Relaxed structures from a DFT study of the intrinsic stacking fault on (111) in a random zinc-blende Cd0.917Zn0.083Te alloy

They can include metastable forms and reference structures, such as a clean host or a free molecule. Learned potentials proposed many of the starting structures, and made any amorphous part.

The alloy (Cd66Te72Zn6), relaxed in r2SCAN:
144
Lattice="13.83 -7.9848 0 0 15.9695 0 -2.305 1.3308 22.6027" pbc="T T T"
Cd -0.025 2.657 0.438
Cd 2.257 14.661 0.423
Cd 9.238 -5.297 0.474
Cd 6.97 -1.328 0.506
Zn 11.521 -1.322 0.487
Cd 9.23 2.64 0.521
Cd 4.64 2.67 0.526
Cd 6.922 6.625 0.505
Cd 2.25 6.651 0.502
Cd 11.544 6.664 0.471
Cd -0.047 10.614 0.478
Cd 4.606 10.634 0.495
Te 11.501 -1.319 3.163
Te 2.314 -1.302 3.268
Te 6.939 -1.335 3.345
Te 0.038 2.657 3.288
Te 11.54 6.634 3.313
Te 2.274 6.668 3.342
Te 4.611 10.624 3.331
Te 9.218 10.612 3.312
Te -0.044 10.662 3.316
Te 4.734 2.741 3.368
Te 9.095 2.733 3.366
Te 6.911 6.509 3.352
Cd 11.539 -3.977 4.189
Cd 4.625 0.036 4.232
Cd 9.203 7.935 4.243
Cd 2.291 11.994 4.228
Cd 0.007 0.001 4.267
Cd 9.247 0.036 4.259
Cd 2.348 3.995 4.273
Zn 6.915 3.997 4.254
Cd 11.468 3.976 4.313
Cd 4.63 7.942 4.26
Cd -0.063 7.991 4.254
Cd 6.922 11.96 4.284
Te 6.914 3.997 6.925
Te 11.538 -3.978 7.03
Te 6.936 -4.002 7.12
Te 4.631 0.004 7.066
Te 9.358 0.053 7.104
Te 2.321 4.025 7.113
Te 4.586 7.995 7.091
Te 9.223 7.959 7.076
Te -0.143 8.057 7.098
Te 2.287 11.994 7.064
Te 0.005 15.95 7.092
Te 11.499 3.859 7.158
Cd 6.97 1.346 7.944
Cd 11.525 -6.641 7.995
Cd 9.252 -2.636 8.029
Cd 2.317 1.338 8.024
Zn 11.518 1.328 8.017
Cd 9.194 5.287 8.025
Cd -0.011 5.369 8.012
Cd 2.243 9.32 7.989
Cd -0.042 13.276 8.046
Cd 4.607 13.307 8.02
Cd 4.669 5.331 8.051
Cd 6.918 9.285 8.064
Te 11.509 1.326 10.689
Te 11.53 -6.644 10.829
Te 6.925 1.329 10.783
Te 0.041 5.341 10.843
Te 2.298 9.32 10.822
Te 9.224 -2.705 10.865
Te 2.339 1.351 10.856
Te 4.785 5.408 10.904
Te 9.095 5.389 10.871
Te 6.92 9.173 10.905
Te -0.048 13.33 10.881
Te 4.594 13.291 10.852
Cd 9.227 2.68 11.718
Cd -0.035 10.631 11.744
Cd 2.29 -1.322 11.813
Cd 6.913 -1.331 11.761
Cd 11.535 -1.318 11.758
Cd 0.01 2.669 11.778
Cd 4.657 2.706 11.773
Cd 2.379 6.654 11.771
Zn 6.962 6.672 11.837
Cd 11.449 6.671 11.812
Cd 4.629 10.611 11.778
Cd 9.203 10.589 11.825
Te 7.066 6.733 14.53
Te 6.905 -1.352 14.597
Te 11.528 -1.369 14.6
Te 2.258 -1.304 14.649
Te 9.234 2.648 14.553
Te -0.003 2.669 14.609
Te 4.645 2.68 14.603
Te 2.34 6.672 14.605
Te -0.035 10.646 14.582
Te 4.604 10.654 14.608
Te 11.397 6.722 14.657
Te 9.217 10.509 14.664
Cd 9.22 -0.011 15.518
Cd 2.318 3.998 15.53
Cd 11.5 4.022 15.544
Cd 6.961 4.052 15.496
Cd 4.693 7.972 15.51
Zn 9.227 7.99 15.546
Cd 2.279 11.974 15.539
Cd 11.497 -4.038 15.586
Cd 4.609 0.008 15.562
Cd -0.001 7.979 15.552
Cd 6.936 11.948 15.556
Cd -0.074 15.986 15.594
Te 9.327 8.047 18.243
Te 9.218 -0.026 18.348
Te 6.948 4.001 18.337
Te 4.649 7.992 18.348
Te 11.508 -4.126 18.43
Te 6.922 -3.986 18.388
Te 4.595 0.026 18.397
Te 2.307 3.993 18.36
Te 11.52 3.972 18.375
Te -0.011 7.959 18.388
Te 2.277 11.984 18.374
Te -0.132 16.041 18.435
Cd 2.257 1.338 19.336
Cd 6.938 1.337 19.345
Cd 11.503 1.306 19.347
Cd -0.021 5.278 19.324
Cd 4.629 5.32 19.283
Cd 9.237 5.389 19.272
Cd 2.317 9.302 19.316
Cd 6.987 9.297 19.29
Zn 11.483 9.303 19.261
Cd -0.03 13.339 19.322
Cd 4.598 13.313 19.309
Cd 9.239 -2.674 19.358
Te 11.489 9.33 21.956
Te 4.634 5.3 22.117
Te 9.2 5.334 22.115
Te 6.918 9.325 22.135
Te 4.602 13.309 22.145
Te 9.218 -2.517 22.2
Te 2.328 1.329 22.173
Te 7.039 1.279 22.196
Te 11.397 1.259 22.191
Te 0.014 5.31 22.161
Te 2.288 9.289 22.16
Te -0.028 13.287 22.157

The alloy (Cd66Te72Zn6), relaxed in r2SCAN:
144
Lattice="13.83 -7.9848 0 0 15.9695 0 0 -2.6616 22.6017" pbc="T T T"
Zn 13.819 -5.353 0.429
Cd 2.24 -1.268 0.443
Cd 9.275 -5.337 0.494
Cd 11.524 -1.355 0.528
Cd 6.944 -1.319 0.527
Cd 9.224 2.64 0.508
Cd 4.556 2.658 0.504
Cd 13.815 2.668 0.494
Cd 2.271 6.61 0.489
Cd 6.92 6.648 0.483
Cd 11.568 6.704 0.454
Cd 4.613 10.644 0.478
Te 13.807 -5.334 3.119
Te 9.246 -5.334 3.335
Te 2.33 -1.31 3.291
Te 4.581 2.678 3.342
Te 6.925 6.631 3.322
Te 11.533 6.626 3.292
Te 2.266 6.665 3.326
Te 0.001 10.619 3.335
Te 4.635 10.663 3.313
Te 7.037 -1.254 3.37
Te 11.395 -1.269 3.371
Te 9.217 2.515 3.354
Cd 6.947 -3.956 4.248
Cd 11.564 -3.975 4.238
Cd 0.005 0.022 4.212
Cd 2.229 3.985 4.239
Cd 11.501 3.952 4.247
Cd 4.606 7.983 4.248
Cd 2.307 11.988 4.242
Cd 4.654 0.007 4.274
Zn 9.218 0.001 4.258
Cd 13.77 -0.027 4.318
Cd 6.938 3.952 4.257
Cd 9.235 7.964 4.277
Te 9.221 0.003 6.928
Te 0.01 0.014 7.044
Te 6.944 -3.99 7.077
Te 11.667 -3.944 7.089
Te 4.628 0.031 7.114
Te 6.89 4.001 7.089
Te 11.525 3.971 7.079
Te 2.157 4.058 7.088
Te 4.593 7.994 7.08
Te 9.243 7.972 7.114
Te 2.311 11.96 7.077
Te 13.803 -0.137 7.161
Cd 9.286 -2.647 7.946
Cd 11.551 -6.626 8.032
Cd 4.622 -2.658 8.02
Zn 13.822 -2.669 8.016
Cd 11.5 1.297 8.025
Cd 2.297 1.375 8.013
Cd 4.542 5.315 7.99
Cd 2.262 9.289 8.039
Cd 6.916 9.31 8.024
Cd 0.004 13.315 7.995
Cd 6.975 1.338 8.052
Cd 9.218 5.294 8.066
Te 13.811 -2.663 10.687
Te 9.231 -2.66 10.786
Te 2.346 1.35 10.843
Te 4.599 5.325 10.824
Te 0.006 13.322 10.829
Te 11.525 -6.695 10.866
Te 4.647 -2.642 10.852
Te 7.092 1.418 10.905
Te 11.4 1.398 10.872
Te 9.22 5.184 10.906
Te 2.252 9.338 10.875
Te 6.898 9.299 10.857
Cd 11.532 -1.311 11.727
Cd 2.268 6.64 11.745
Cd 9.217 -5.319 11.762
Cd 2.32 -1.323 11.775
Cd 6.961 -1.283 11.776
Cd 0.008 2.678 11.753
Cd 4.685 2.66 11.772
Zn 9.268 2.683 11.839
Cd 13.753 2.683 11.81
Cd 6.928 6.619 11.782
Cd 11.505 6.596 11.821
Cd 4.588 10.654 11.808
Te 9.377 2.747 14.532
Te 9.213 -5.342 14.597
Te 11.537 -1.351 14.563
Te 2.316 -1.327 14.605
Te 6.949 -1.311 14.608
Te 0.002 2.625 14.594
Te 4.651 2.673 14.605
Te 2.272 6.648 14.584
Te 6.906 6.657 14.613
Te 4.549 10.668 14.643
Te 13.703 2.732 14.655
Te 11.518 6.514 14.66
Cd 6.903 -3.993 15.54
Cd 11.528 -4.011 15.538
Cd 13.806 0.032 15.534
Cd 9.265 0.068 15.493
Cd 2.31 3.977 15.548
Cd 7.001 3.974 15.515
Cd 4.583 7.982 15.546
Cd 13.808 -8.035 15.551
Cd 4.626 0.007 15.552
Zn 11.54 4.001 15.557
Cd 9.238 7.958 15.552
Cd 2.224 11.997 15.604
Te 9.249 0.034 18.334
Te 11.646 4.064 18.26
Te 13.818 -8.12 18.392
Te 6.88 -3.977 18.372
Te 11.526 -4.031 18.37
Te 4.606 0.012 18.384
Te 13.825 -0.006 18.364
Te 2.302 3.951 18.382
Te 6.954 3.994 18.352
Te 4.583 8 18.382
Te 9.223 8.001 18.383
Te 2.159 12.059 18.446
Cd 4.557 -2.654 19.328
Cd 13.825 -2.675 19.314
Cd 9.219 -2.647 19.274
Cd 2.259 1.276 19.345
Cd 6.931 1.331 19.325
Cd 11.547 1.403 19.287
Cd 4.621 5.313 19.303
Cd 9.292 5.314 19.269
Zn 13.791 5.342 19.294
Cd 6.905 9.326 19.331
Cd 2.271 9.355 19.324
Cd 11.56 -6.695 19.357
Te 13.808 -10.508 22.005
Te 9.242 -2.676 22.113
Te 11.516 1.36 22.132
Te 4.588 5.298 22.145
Te 9.225 5.316 22.11
Te 11.645 -6.71 22.201
Te 4.62 -2.672 22.163
Te 13.813 -2.663 22.15
Te 2.175 1.25 22.188
Te 6.895 1.307 22.163
Te 2.293 9.342 22.159
Te 6.948 9.316 22.17

The alloy (Cd66Te72Zn6), relaxed in r2SCAN:
144
Lattice="13.83 -7.9848 0 0 15.9695 0 2.305 1.3308 22.6024" pbc="T T T"
Cd 13.843 -5.333 0.43
Cd 6.916 -1.326 0.474
Cd 11.581 -1.325 0.504
Cd 13.822 2.641 0.517
Cd 4.593 2.704 0.494
Cd 9.256 2.68 0.519
Cd 11.545 6.636 0.483
Zn 2.3 6.657 0.487
Cd 6.87 6.654 0.494
Cd 4.575 10.599 0.493
Cd 9.213 10.627 0.481
Cd 2.25 14.656 0.451
Te 2.284 6.667 3.163
Te 13.829 -5.374 3.278
Te 6.941 -1.31 3.311
Te 11.55 -1.339 3.344
Te 4.651 2.679 3.331
Te 11.529 6.512 3.331
Te 6.889 6.673 3.334
Te 9.225 10.619 3.32
Te 4.569 10.664 3.328
Te 2.294 14.622 3.3
Te 9.347 2.742 3.363
Te 13.698 2.729 3.362
Cd 4.604 -0.003 4.241
Cd 2.297 4.01 4.191
Zn 11.526 4.001 4.247
Cd 6.912 11.98 4.246
Cd 11.541 -4.02 4.266
Cd 9.251 0.042 4.25
Cd 13.857 0.032 4.257
Cd 6.975 4.008 4.288
Cd 9.249 7.941 4.25
Cd 13.805 7.937 4.262
Cd 4.551 7.989 4.257
Cd 2.24 11.965 4.303
Te 11.526 4.001 6.919
Te 2.309 4.007 7.032
Te 11.549 -4.004 7.105
Te 4.612 -0.021 7.075
Te 9.247 0.007 7.079
Te 13.967 0.055 7.103
Te 6.936 4.027 7.124
Te 9.201 7.994 7.083
Te 13.831 7.961 7.087
Te 4.468 8.055 7.099
Te 6.902 11.989 7.078
Te 2.279 11.844 7.151
Cd 11.585 1.354 7.95
Cd 9.225 -2.664 8.022
Cd 13.855 -2.633 8.031
Cd 2.31 1.344 7.994
Cd 6.921 1.334 8.019
Cd 13.805 5.285 8.026
Cd 4.594 5.366 8.01
Zn 2.298 9.314 8.014
Cd 6.856 9.311 7.989
Cd 4.567 13.279 8.039
Cd 9.285 5.334 8.055
Cd 11.524 9.291 8.066
Te 2.284 9.312 10.687
Te 2.31 1.342 10.829
Te 11.531 1.332 10.789
Te 4.645 5.341 10.842
Te 6.906 9.315 10.821
Te 9.208 -2.679 10.856
Te 13.826 -2.704 10.866
Te 6.945 1.347 10.852
Te 9.397 5.407 10.906
Te 13.701 5.388 10.872
Te 11.528 9.176 10.907
Te 4.559 13.332 10.873
Cd 13.835 2.679 11.724
Cd 4.573 10.633 11.733
Cd 13.813 -5.379 11.825
Cd 6.898 -1.326 11.809
Cd 11.522 -1.325 11.773
Cd 4.621 2.67 11.779
Cd 9.259 2.705 11.778
Cd 6.989 6.648 11.768
Cd 2.307 6.668 11.756
Zn 11.57 6.675 11.839
Cd 9.234 10.609 11.778
Cd 2.226 14.657 11.808
Te 11.675 6.741 14.531
Te 6.868 -1.312 14.646
Te 11.526 -1.345 14.609
Te 13.842 2.646 14.559
Te 4.62 2.668 14.609
Te 9.25 2.679 14.61
Te 2.301 6.613 14.598
Te 6.96 6.665 14.601
Te 4.579 10.647 14.57
Te 9.211 10.649 14.607
Te 13.835 -5.456 14.664
Te 2.177 14.706 14.652
Cd 11.543 -4.024 15.543
Cd 11.567 4.059 15.488
Cd 4.614 7.975 15.516
Cd 9.301 7.972 15.526
Zn 13.84 7.995 15.543
Cd 2.284 12.005 15.532
Cd 6.889 11.969 15.548
Cd 4.536 0.014 15.585
Cd 9.216 0.002 15.559
Cd 13.84 -0.005 15.553
Cd 2.292 3.944 15.587
Cd 6.93 4.001 15.556
Te 13.938 8.054 18.241
Te 11.549 4.018 18.328
Te 4.605 7.95 18.348
Te 11.517 -3.993 18.372
Te 9.193 0.017 18.393
Te 13.844 -0.015 18.387
Te 4.472 0.065 18.425
Te 2.31 3.854 18.431
Te 6.911 4.004 18.387
Te 9.246 7.995 18.365
Te 2.303 11.951 18.362
Te 6.882 11.972 18.384
Cd 13.854 5.39 19.248
Cd 9.202 -2.663 19.318
Cd 13.849 -2.697 19.313
Zn 2.267 1.313 19.268
Cd 6.854 1.335 19.325
Cd 11.531 1.352 19.316
Cd 9.239 5.327 19.316
Cd 6.901 9.291 19.334
Cd 11.594 9.296 19.291
Cd 4.573 13.337 19.318
Cd 4.585 5.301 19.358
Cd 2.328 9.295 19.358
Te 2.273 1.335 21.965
Te 13.821 -2.658 22.146
Te 13.853 5.315 22.089
Te 11.516 9.286 22.136
Te 9.192 -2.683 22.156
Te 11.558 1.339 22.159
Te 6.893 1.355 22.161
Te 9.239 5.315 22.153
Te 4.605 5.462 22.2
Te 6.79 9.237 22.183
Te 2.432 9.262 22.204
Te 4.592 13.305 22.152

The alloy (Cd66Te72Zn6), relaxed in r2SCAN:
144
Lattice="13.83 -7.9848 0 0 15.9695 0 0 -2.6616 22.6029" pbc="T T T"
Cd 11.571 -6.627 0.446
Cd 2.228 1.346 0.433
Cd 13.822 5.343 0.427
Cd 4.612 -2.661 0.483
Zn 13.821 -2.657 0.468
Cd 9.272 -2.626 0.522
Cd 6.923 1.323 0.507
Cd 11.524 1.285 0.503
Cd 4.552 5.315 0.491
Cd 9.221 5.32 0.464
Cd 2.278 9.265 0.49
Cd 6.938 9.31 0.463
Te 0.001 5.328 3.142
Te 11.527 -6.62 3.292
Te 4.605 -2.657 3.319
Te 2.32 1.324 3.285
Te 4.614 5.294 3.328
Te 9.218 5.331 3.3
Te 13.803 5.323 3.271
Te 2.256 9.293 3.329
Te 6.923 9.333 3.304
Te 9.239 -2.519 3.369
Te 7.043 1.253 3.35
Te 11.41 1.252 3.354
Cd 6.945 -3.957 4.244
Cd 11.553 -3.937 4.243
Cd -0.001 0.006 4.245
Cd 2.255 4.001 4.237
Cd 11.507 3.954 4.233
Cd 4.604 7.984 4.242
Cd 2.283 11.978 4.239
Cd 13.771 -0.052 4.274
Cd 4.652 0.015 4.266
Zn 9.225 0.004 4.251
Cd 6.94 3.945 4.251
Cd 9.23 7.994 4.267
Te 9.216 0.006 6.929
Te 6.944 -3.986 7.079
Te 11.659 -3.931 7.096
Te 13.801 -0.149 7.127
Te 0.011 -0.001 7.078
Te 4.627 0.045 7.109
Te 6.891 4.007 7.088
Te 11.534 3.965 7.072
Te 2.162 4.073 7.089
Te 4.598 7.998 7.079
Te 9.245 7.98 7.108
Te 2.306 11.957 7.078
Cd 11.551 -6.619 8.032
Zn 13.821 -2.667 8.017
Cd 4.617 -2.649 8.007
Cd 9.279 -2.64 7.961
Cd 11.505 1.29 8.014
Cd 2.295 1.387 8.012
Cd 4.547 5.324 7.999
Cd 2.254 9.28 8.024
Cd 6.919 9.315 8.026
Cd 0.003 13.301 8.022
Cd 6.975 1.346 8.054
Cd 9.227 5.295 8.052
Te 13.812 -2.665 10.688
Te 9.227 -2.66 10.798
Te 4.642 -2.64 10.842
Te 2.347 1.353 10.843
Te 4.603 5.325 10.831
Te 11.524 -6.694 10.867
Te 7.091 1.416 10.905
Te 11.402 1.394 10.862
Te 9.225 5.184 10.895
Te 2.25 9.333 10.861
Te 6.902 9.297 10.857
Te 0.006 13.313 10.85
Cd 11.533 -1.31 11.727
Cd 2.268 6.641 11.743
Cd 9.217 -5.32 11.77
Cd 2.32 -1.32 11.778
Cd 6.952 -1.284 11.779
Cd 0.007 2.676 11.756
Cd 4.686 2.659 11.777
Zn 9.27 2.682 11.826
Cd 13.754 2.669 11.817
Cd 6.937 6.617 11.782
Cd 11.504 6.598 11.825
Cd 4.586 10.653 11.791
Te 9.374 2.747 14.518
Te 9.214 -5.34 14.604
Te 2.312 -1.323 14.61
Te 6.94 -1.307 14.61
Te 11.538 -1.344 14.562
Te 0.003 2.623 14.597
Te 4.652 2.676 14.61
Te 2.274 6.656 14.581
Te 6.916 6.661 14.612
Te 4.555 10.668 14.627
Te 13.704 2.72 14.66
Te 11.522 6.515 14.665
Cd 6.9 -3.99 15.54
Cd 11.531 -4.003 15.532
Cd 9.261 0.07 15.486
Cd 2.308 3.986 15.538
Cd 7.004 3.977 15.514
Zn 11.536 3.994 15.543
Cd 4.59 7.985 15.538
Cd 13.807 -8.034 15.575
Cd 4.619 0.011 15.563
Cd 13.808 0.023 15.556
Cd 9.245 7.96 15.563
Cd 2.231 11.992 15.587
Te 11.636 4.042 18.241
Te 9.239 0.033 18.327
Te 13.817 -8.131 18.417
Te 6.874 -3.978 18.372
Te 11.529 -4.02 18.364
Te 4.59 0.012 18.396
Te 2.303 3.963 18.372
Te 6.96 3.991 18.352
Te 0 7.955 18.388
Te 4.597 7.997 18.374
Te 9.235 7.998 18.396
Te 2.172 12.038 18.427
Cd 4.551 -2.658 19.328
Cd 9.216 -2.646 19.26
Cd 2.251 1.299 19.348
Cd 6.922 1.327 19.318
Cd 11.545 1.386 19.278
Cd 4.625 5.312 19.293
Cd 9.299 5.306 19.27
Zn 13.791 5.302 19.251
Cd 2.284 9.341 19.32
Cd 6.914 9.325 19.328
Cd 11.562 -6.676 19.36
Cd 13.828 -2.696 19.353
Te 13.803 5.309 21.939
Te 9.212 -2.653 22.094
Te 11.523 1.296 22.118
Te 4.616 5.318 22.131
Te 9.258 5.328 22.107
Te 11.637 -6.575 22.199
Te 13.815 -2.799 22.192
Te 4.584 -2.64 22.16
Te 6.884 1.33 22.152
Te 2.166 1.399 22.186
Te 2.305 9.284 22.15
Te 6.956 9.336 22.163

The alloy (Cd66Te72Zn6), relaxed in r2SCAN:
144
Lattice="13.83 -7.9848 0 0 15.9695 0 2.305 1.3308 22.6029" pbc="T T T"
Cd 2.221 1.337 0.414
Cd 2.284 9.272 0.447
Cd 11.572 9.334 0.423
Cd 9.268 -2.652 0.479
Zn 13.823 -2.651 0.499
Cd 6.901 1.341 0.477
Cd 11.548 1.328 0.509
Cd 4.562 5.326 0.495
Cd 9.243 5.309 0.503
Cd 13.8 5.33 0.473
Cd 6.93 9.306 0.474
Cd 4.597 13.299 0.497
Te 13.821 -2.621 3.179
Te 9.228 -2.638 3.316
Te 2.26 1.306 3.262
Te 6.905 1.335 3.314
Te 9.353 5.249 3.346
Te 4.641 5.32 3.333
Te 13.713 5.254 3.329
Te 2.311 9.316 3.281
Te 6.93 9.285 3.316
Te 11.536 9.316 3.267
Te 4.562 13.283 3.334
Te 11.546 1.472 3.357
Cd 11.552 -3.987 4.226
Cd 4.583 -0.001 4.239
Cd 9.249 0.045 4.241
Cd 2.277 3.995 4.188
Zn 11.535 3.997 4.238
Cd 9.256 7.946 4.243
Cd 6.911 11.971 4.243
Cd 13.834 0.023 4.254
Cd 6.976 3.998 4.28
Cd 13.801 7.939 4.253
Cd 4.595 7.992 4.287
Cd 2.235 11.956 4.299
Te 11.526 3.996 6.92
Te 2.304 3.995 7.035
Te 11.557 -3.998 7.075
Te 4.61 -0.016 7.078
Te 9.248 0.008 7.076
Te 13.955 0.049 7.105
Te 6.936 4.035 7.12
Te 9.201 7.999 7.08
Te 13.836 7.955 7.084
Te 4.48 8.065 7.127
Te 2.274 11.838 7.149
Te 6.904 11.989 7.08
Cd 9.234 -2.666 8.01
Cd 13.855 -2.639 8.036
Cd 2.307 1.337 8.01
Cd 6.924 1.34 8.013
Cd 11.58 1.353 7.963
Cd 13.804 5.281 8.026
Cd 4.588 5.364 8.005
Zn 2.29 9.309 8.015
Cd 6.869 9.319 8.014
Cd 11.53 9.297 8.049
Cd 4.565 13.279 8.031
Cd 9.287 5.338 8.052
Te 2.282 9.312 10.688
Te 9.213 -2.68 10.844
Te 2.312 1.34 10.841
Te 11.53 1.335 10.801
Te 6.947 1.351 10.846
Te 4.646 5.34 10.839
Te 6.914 9.319 10.842
Te 13.828 -2.705 10.868
Te 9.396 5.41 10.903
Te 13.704 5.387 10.87
Te 11.53 9.179 10.892
Te 4.56 13.328 10.867
Cd 13.836 2.681 11.731
Cd 4.571 10.632 11.738
Cd 13.81 -5.38 11.826
Cd 6.901 -1.326 11.791
Cd 11.522 -1.328 11.77
Cd 4.625 2.671 11.781
Cd 9.256 2.711 11.783
Cd 6.986 6.646 11.773
Cd 2.311 6.667 11.757
Zn 11.572 6.677 11.826
Cd 9.247 10.616 11.786
Cd 2.23 14.65 11.81
Te 11.677 6.737 14.517
Te 11.517 -1.352 14.606
Te 6.866 -1.309 14.627
Te 13.84 2.646 14.566
Te 4.618 2.669 14.612
Te 9.24 2.684 14.614
Te 2.302 6.612 14.6
Te 6.952 6.664 14.607
Te 4.576 10.644 14.578
Te 9.22 10.656 14.615
Te 13.826 -5.46 14.665
Te 2.176 14.696 14.654
Cd 9.21 0.003 15.55
Cd 13.831 -0.013 15.538
Cd 11.561 4.06 15.488
Cd 4.609 7.974 15.537
Cd 9.306 7.969 15.504
Zn 13.839 7.989 15.537
Cd 2.282 11.998 15.55
Cd 6.89 11.976 15.534
Cd 11.55 -4.02 15.573
Cd 4.535 0.011 15.577
Cd 2.284 3.94 15.58
Cd 6.922 4.004 15.574
Te 13.938 8.045 18.232
Te 11.543 4.023 18.328
Te 9.267 7.99 18.34
Te 11.543 -3.979 18.406
Te 9.192 0.02 18.383
Te 13.829 -0.024 18.37
Te 4.477 0.063 18.416
Te 2.301 3.844 18.423
Te 6.899 4.01 18.408
Te 4.606 7.955 18.371
Te 2.307 11.945 18.382
Te 6.892 11.995 18.369
Cd 13.852 5.387 19.247
Cd 9.211 -2.655 19.322
Zn 2.268 1.302 19.251
Cd 6.857 1.331 19.32
Cd 11.527 1.353 19.299
Cd 9.234 5.333 19.318
Cd 6.932 9.306 19.277
Cd 11.601 9.296 19.282
Cd 4.58 13.343 19.318
Cd 13.878 -2.683 19.356
Cd 4.558 5.296 19.364
Cd 2.301 9.279 19.355
Te 2.276 1.293 21.939
Te 11.529 1.351 22.137
Te 13.829 5.305 22.083
Te 6.924 9.311 22.111
Te 11.555 9.307 22.121
Te 4.59 13.291 22.148
Te 9.24 -2.651 22.156
Te 13.959 -2.587 22.194
Te 6.881 1.339 22.151
Te 9.203 5.346 22.151
Te 4.474 5.396 22.205
Te 2.287 9.177 22.195

The alloy (Cd66Te72Zn6), relaxed in r2SCAN:
144
Lattice="13.83 -7.9848 0 0 15.9695 0 -2.305 1.3308 22.6032" pbc="T T T"
Cd 11.573 -6.638 0.432
Cd 2.227 1.343 0.416
Cd 11.54 1.304 0.432
Cd -0.019 13.328 0.443
Cd 9.265 -2.647 0.49
Cd 6.906 1.361 0.524
Zn 0.004 5.329 0.501
Cd 4.582 5.305 0.508
Cd 9.202 5.302 0.515
Cd 2.285 9.264 0.491
Cd 6.936 9.307 0.452
Cd 4.613 13.302 0.486
Te 0.032 5.327 3.182
Te 4.614 -2.643 3.322
Te 9.212 -2.619 3.329
Te 2.278 1.329 3.266
Te 11.529 1.339 3.27
Te 4.735 5.245 3.35
Te 2.316 9.288 3.329
Te 6.917 9.318 3.292
Te 11.512 9.296 3.274
Te -0.054 13.302 3.289
Te 6.924 1.47 3.369
Te 9.102 5.243 3.361
Cd 11.551 -3.982 4.19
Cd 4.615 0.046 4.23
Cd 2.333 4 4.228
Cd 9.204 7.947 4.237
Cd 2.282 11.985 4.23
Cd 9.224 0.058 4.286
Zn 6.916 3.991 4.252
Cd 11.474 3.975 4.297
Cd 4.638 7.937 4.252
Cd -0.021 7.968 4.251
Cd 6.919 11.973 4.277
Cd -0.011 15.963 4.258
Te 6.911 3.998 6.93
Te 11.545 -3.99 7.037
Te 6.936 -4 7.116
Te 4.632 0.012 7.068
Te 9.345 0.061 7.131
Te 11.501 3.853 7.148
Te 2.314 4.035 7.078
Te 4.587 7.999 7.088
Te 9.23 7.959 7.075
Te -0.135 8.053 7.1
Te 2.287 11.99 7.07
Te 0.004 15.947 7.088
Cd 11.529 -6.648 8.009
Cd 4.606 -2.658 8.017
Cd 9.257 -2.64 8.024
Zn 11.52 1.326 8.016
Cd 2.313 1.352 8.007
Cd 6.96 1.357 7.972
Cd 4.659 5.333 8.041
Cd 9.198 5.284 8.02
Cd -0.011 5.367 8.017
Cd 2.245 9.318 8
Cd -0.044 13.274 8.042
Cd 6.922 9.286 8.057
Te 11.511 1.328 10.689
Te 11.53 -6.646 10.84
Te 6.918 1.334 10.808
Te 2.336 1.357 10.841
Te 0.04 5.342 10.845
Te 2.299 9.321 10.832
Te 4.597 13.294 10.849
Te 9.223 -2.706 10.862
Te 4.782 5.408 10.895
Te 9.095 5.386 10.866
Te 6.919 9.176 10.899
Te -0.052 13.329 10.875
Cd 9.231 2.68 11.727
Cd -0.035 10.634 11.748
Cd 2.287 -1.318 11.794
Cd 6.916 -1.332 11.768
Cd 11.531 -1.316 11.757
Cd 0.012 2.669 11.781
Cd 4.644 2.713 11.783
Cd 2.381 6.652 11.772
Zn 6.96 6.673 11.824
Cd 11.447 6.666 11.815
Cd 4.633 10.616 11.781
Cd 9.2 10.59 11.825
Te 7.069 6.735 14.515
Te 6.912 -1.353 14.604
Te 11.525 -1.371 14.599
Te 9.238 2.644 14.563
Te 0.007 2.665 14.611
Te 4.635 2.685 14.613
Te 2.349 6.664 14.605
Te -0.032 10.646 14.585
Te 4.613 10.657 14.612
Te 2.255 14.659 14.629
Te 11.4 6.711 14.659
Te 9.22 10.508 14.665
Cd 4.601 0.002 15.539
Cd 9.224 -0.013 15.542
Cd 6.96 4.058 15.482
Cd 0.006 7.972 15.533
Cd 4.7 7.972 15.504
Zn 9.231 7.987 15.537
Cd 2.284 11.975 15.538
Cd 11.505 -4.042 15.58
Cd 2.312 4.001 15.563
Cd 11.503 4.015 15.561
Cd 6.945 11.948 15.572
Cd -0.071 15.979 15.588
Te 9.329 8.045 18.233
Te 6.938 4.021 18.322
Te 4.654 7.994 18.341
Te 11.518 -4.135 18.423
Te 6.936 -3.982 18.406
Te 4.57 0.016 18.371
Te 9.214 -0.022 18.375
Te 2.281 4.005 18.396
Te 11.519 3.965 18.394
Te -0.001 7.953 18.366
Te 2.281 11.987 18.374
Te -0.13 16.03 18.428
Zn 11.488 9.294 19.246
Cd 4.603 -2.657 19.311
Cd 2.249 1.335 19.333
Cd 6.901 1.349 19.287
Cd 11.527 1.292 19.346
Cd 4.62 5.327 19.284
Cd 9.233 5.394 19.268
Cd 2.318 9.301 19.295
Cd 6.992 9.293 19.283
Cd -0.027 13.336 19.328
Cd 9.265 -2.681 19.367
Cd -0.05 5.297 19.363
Te 11.5 9.293 21.932
Te 4.64 -2.651 22.142
Te 6.889 1.346 22.124
Te 4.586 5.332 22.115
Te 9.203 5.318 22.106
Te 2.311 9.298 22.132
Te 6.951 9.299 22.122
Te 9.349 -2.585 22.208
Te 11.525 1.184 22.185
Te 2.285 1.349 22.166
Te -0.124 5.398 22.203
Te -0.008 13.279 22.16
